Lu4Te3O4 (C2/m)

This crystal was built from Y4Te3S4 (C2/m; itself a constructed crystal) by replacing Y by Lu, then replacing S by O.

How was it computed?
r2SCAN: meta-GGA DFT (VASP), gave the structure
HSE06: hybrid DFT (VASP), at the r2SCAN geometry
PBEsol: plane-wave DFT (VASP), relaxed for itself

Computing times, on virtual CPUs of a shared Intel Xeon server
Method | k-points | One run
r2SCAN (VASP) | 4×4×4 | 4.3 min on 8 CPUs
PBEsol (VASP) | 4×4×4 | 3.6 min on 2 CPUs
mBJ (VASP) | 4×4×4 | 4.3 min on 4 CPUs
mTASK (VASP) | 4×4×4 | 34 min on 2 CPUs
B1WC (VASP) | 2×2×2 | 4.1 min on 12 CPUs
HSE06 (VASP) | 2×2×2 | 4.3 min on 12 CPUs
One run is the wall time to compute the 11-atom cell from scratch, at fixed geometry with those k-points, plus any analysis of its bands, orbitals and charges, which differs between methods.

A machine-learned potential finds that this structure, once disturbed, distorts and gains at least 20 meV per atom. Spin-orbit coupling is left out of the properties listed below, though the crystal holds Te. Optical values are for the mean permittivity over polarisations, from direct transitions, broadened by 0.1 eV or more, and lack excitons, local fields and phonons. They have a k-mesh of their own (6×6×6), which can leave them a few per cent off. For HSE06 they come from the transitions of r2SCAN, all moved by the difference between the direct gaps, which can jump by a few tenths of an eV where that gap changes its k-point or its bands. The onset of absorption is not the band gap. In tests on known crystals, it was typically 23% too low in PBEsol and 8% too low in r2SCAN, but 9% too high with the hybrid HSE06. A review of the runs doubts the onset of strong absorption (10 per μm) from PBEsol (VASP), r2SCAN (VASP), B1WC (VASP) and HSE06 (VASP), as the k-mesh, or the interpolation on it, may be too coarse.

Where are the atoms?
The crystal is monoclinic (C2/m). Its primitive cell in fractional coordinates:
a, b, c = 7.091, 7.091, 5.831 Å; α, β, γ = 93.66°, 93.66°, 131.43°
O 0.7377 0.2623 0
O 0.2623 0.7377 0
O 0.766 0.234 0.5
O 0.234 0.766 0.5
Lu 0.9179 0.5627 0.7473
Lu 0.0821 0.4373 0.2527
Lu 0.4373 0.0821 0.2527
Lu 0.5627 0.9179 0.7473
Te 0 0 0
Te 0.3414 0.3414 0.6589
Te 0.6586 0.6586 0.3411

What does the calculation predict?
Property | Method and value
Band gap (eV) | r2SCAN gives 0.51, HSE06 gives 0.89, PBEsol gives 0.31
Formation energy (eV/atom) | r2SCAN gives −2.786, PBEsol gives −2.570
Volume per atom (Å³) | r2SCAN gives 19.74, PBEsol gives 19.22
Onset of strong absorption (10 per μm), in eV | r2SCAN gives 0.86, HSE06 gives 1.18, PBEsol gives 0.73

In r2SCAN the gap is indirect; the valence edge is mainly Te p; the conduction edge is mainly Te p and Lu d.

What is known of its stability?
At 0 K, the machine-learned potential MACE-MPA-0 finds it unstable, with imaginary vibration at the zone centre (down to 26i cm⁻¹).